Relaxed structures: R32 Ni3Se2(10-11) on P6/mmm YSi2(10-11)

5 cells of Ni3Se2(10-11) on 4 of YSi2(10-11), with [1-10-1] along [1-210]; the film is strained by +1.5% and −3.0% in the plane and +1.0% along its normal. The learned potential PET-MAD placed the film on the substrate, for up to three pairs of terminations. DFT then relaxed up to 6 Å on each side of the interface, with the rest of the substrate held and the rest of the film rigid, and the same atoms of each slab alone.

The interface (45 Ni, 30 Se, 40 Si and 20 Y atoms), relaxed in r2SCAN+rVV10:
135
Lattice="4.0667 0 0 0 21.244 0 0 0 38.4" pbc="T T F"
Si 2.034 3.542 6.983
Si 0 8.853 6.983
Si 2.034 14.164 6.983
Si 0 19.475 6.983
Y 4.061 1.392 7.693
Y 2.027 6.703 7.693
Y 4.061 12.014 7.693
Y 2.027 17.325 7.693
Si 0.002 4.451 7.801
Si 2.035 9.762 7.801
Si 0.002 15.073 7.801
Si 2.035 20.384 7.801
Si 2.034 0.495 9.757
Si 0.001 5.806 9.757
Si 2.034 11.117 9.757
Si 0.001 16.428 9.757
Y 2.036 3.59 10.169
Y 0.003 8.901 10.169
Y 2.036 14.212 10.169
Y 0.003 19.523 10.169
Si 0.003 1.317 10.605
Si 2.037 6.628 10.605
Si 0.003 11.939 10.605
Si 2.037 17.25 10.605
Si 0 2.906 12.342
Si 2.033 8.217 12.342
Si 0 13.528 12.342
Si 2.033 18.839 12.342
Y 2.033 0.64 12.781
Y 0 5.951 12.781
Y 2.033 11.262 12.781
Y 0 16.573 12.781
Si 2.033 3.685 13.221
Si 0 8.996 13.221
Si 2.033 14.307 13.221
Si 0 19.618 13.221
Si 2.006 5.244 14.938
Si 4.049 10.599 14.911
Si 2.042 15.885 14.962
Si 0.031 21.196 14.963
Y 4.055 2.947 15.303
Y 4.047 13.642 15.343
Y 1.998 8.258 15.358
Y 2.069 18.918 15.411
Si 2.024 11.297 15.843
Si 2.075 0.654 15.883
Si 4.03 5.922 15.932
Si 0.004 16.753 16.034
Si 1.964 2.336 17.485
Si 3.99 7.614 17.487
Si 1.931 12.834 17.575
Y 4.063 10.535 17.894
Y 1.989 15.814 17.963
Si 3.744 18.219 17.998
Y 0.108 21.237 17.985
Y 1.985 5.312 18.053
Si 3.932 13.521 18.621
Si 3.979 2.934 18.702
Si 2.15 8.79 19.207
Si 1.383 18.369 19.605
Ni 0.15 7.727 19.666
Se 2.3 20.712 19.943
Ni 3.395 18.671 20.524
Ni 3.723 1.732 20.671
Se 1.98 6.583 20.683
Ni 3.503 9.965 20.692
Se 1.474 11.185 20.717
Ni 3.55 14.331 20.655
Se 1.681 2.849 20.84
Se 1.506 15.449 20.777
Ni 1.505 8.882 21.628
Ni 1.518 13.265 21.741
Ni 1.415 17.61 21.708
Ni 1.643 0.645 21.783
Ni 1.649 4.755 22.035
Ni 2.512 11.086 22.818
Ni 2.537 15.397 22.839
Se 3.484 17.609 22.801
Ni 2.527 19.71 22.765
Se 3.704 0.51 22.92
Ni 2.685 2.645 22.934
Ni 2.569 6.872 22.899
Se 3.578 8.966 22.909
Se 3.553 13.244 22.881
Se 3.688 4.779 23.02
Se 1.48 11.228 24.929
Se 1.47 15.493 24.931
Se 1.49 19.728 24.902
Ni 3.556 1.593 25.003
Se 1.507 2.722 24.961
Ni 3.522 5.878 25.028
Se 1.472 7.006 24.968
Ni 3.523 10.098 24.965
Ni 3.518 14.358 24.959
Ni 3.523 18.615 24.97
Ni 1.505 0.579 26.016
Ni 1.505 4.828 26.016
Ni 1.505 9.077 26.016
Ni 1.505 13.326 26.016
Ni 1.505 17.575 26.016
Se 3.549 0.548 27.124
Ni 2.503 2.689 27.07
Se 3.549 4.796 27.124
Ni 2.503 6.938 27.07
Se 3.549 9.045 27.124
Ni 2.503 11.187 27.07
Se 3.549 13.294 27.124
Ni 2.503 15.435 27.07
Se 3.549 17.543 27.124
Ni 2.503 19.684 27.07
Se 1.417 2.808 29.147
Se 1.417 7.057 29.147
Se 1.417 11.306 29.147
Se 1.417 15.554 29.147
Se 1.417 19.803 29.147
Ni 3.488 1.621 29.168
Ni 3.488 5.87 29.168
Ni 3.488 10.119 29.168
Ni 3.488 14.368 29.168
Ni 3.488 18.616 29.168
Ni 1.447 0.677 30.265
Ni 1.447 4.926 30.265
Ni 1.447 9.175 30.265
Ni 1.447 13.423 30.265
Ni 1.447 17.672 30.265
Ni 2.597 2.857 31.115
Ni 2.597 7.106 31.115
Ni 2.597 11.355 31.115
Ni 2.597 15.604 31.115
Ni 2.597 19.852 31.115
Se 3.473 0.723 31.453
Se 3.473 4.972 31.453
Se 3.473 9.22 31.453
Se 3.473 13.469 31.453
Se 3.473 17.718 31.453

The strained slab of R32 Ni3Se2(10-11) alone (45 Ni and 30 Se atoms), relaxed in r2SCAN+rVV10:
75
Lattice="4.0667 0 0 0 21.244 0 0 0 24" pbc="T T F"
Se 1.669 2.65 6.59
Se 1.669 6.899 6.59
Se 1.669 11.148 6.59
Se 1.669 15.397 6.59
Se 1.669 19.645 6.59
Ni 3.705 1.652 6.899
Ni 3.705 5.901 6.899
Ni 3.706 10.15 6.9
Ni 3.706 14.399 6.899
Ni 3.706 18.648 6.9
Ni 1.623 0.499 7.74
Ni 1.623 4.748 7.74
Ni 1.624 8.996 7.741
Ni 1.624 13.245 7.74
Ni 1.624 17.494 7.741
Ni 2.533 2.622 8.825
Ni 2.533 6.87 8.825
Ni 2.533 11.119 8.825
Ni 2.533 15.368 8.825
Ni 2.533 19.617 8.825
Se 3.644 0.453 8.885
Se 3.644 4.701 8.885
Se 3.644 8.95 8.885
Se 3.644 13.199 8.885
Se 3.644 17.448 8.885
Ni 3.534 1.578 10.937
Se 1.488 2.704 10.913
Ni 3.534 5.827 10.937
Se 1.488 6.953 10.913
Ni 3.534 10.076 10.937
Se 1.488 11.202 10.913
Ni 3.534 14.325 10.937
Se 1.488 15.45 10.913
Ni 3.534 18.573 10.937
Se 1.488 19.699 10.913
Ni 1.511 0.545 11.982
Ni 1.511 4.794 11.982
Ni 1.511 9.043 11.982
Ni 1.511 13.291 11.982
Ni 1.511 17.54 11.982
Ni 2.51 2.654 13.035
Ni 2.51 6.903 13.035
Ni 2.51 11.152 13.035
Ni 2.51 15.401 13.035
Ni 2.51 19.65 13.035
Se 3.556 0.513 13.089
Se 3.556 4.762 13.089
Se 3.556 9.011 13.089
Se 3.556 13.26 13.089
Se 3.556 17.508 13.089
Ni 3.495 1.587 15.133
Se 1.424 2.773 15.113
Ni 3.495 5.836 15.133
Se 1.424 7.022 15.113
Ni 3.495 10.084 15.133
Se 1.424 11.271 15.113
Ni 3.495 14.333 15.133
Se 1.424 15.52 15.113
Ni 3.495 18.582 15.133
Se 1.424 19.769 15.113
Ni 1.454 0.642 16.231
Ni 1.454 4.891 16.231
Ni 1.454 9.14 16.231
Ni 1.454 13.389 16.231
Ni 1.454 17.638 16.231
Ni 2.604 2.823 17.08
Ni 2.604 7.071 17.08
Ni 2.604 11.32 17.08
Ni 2.604 15.569 17.08
Ni 2.604 19.818 17.08
Se 3.48 0.688 17.418
Se 3.48 4.937 17.418
Se 3.48 9.186 17.418
Se 3.48 13.435 17.418
Se 3.48 17.683 17.418
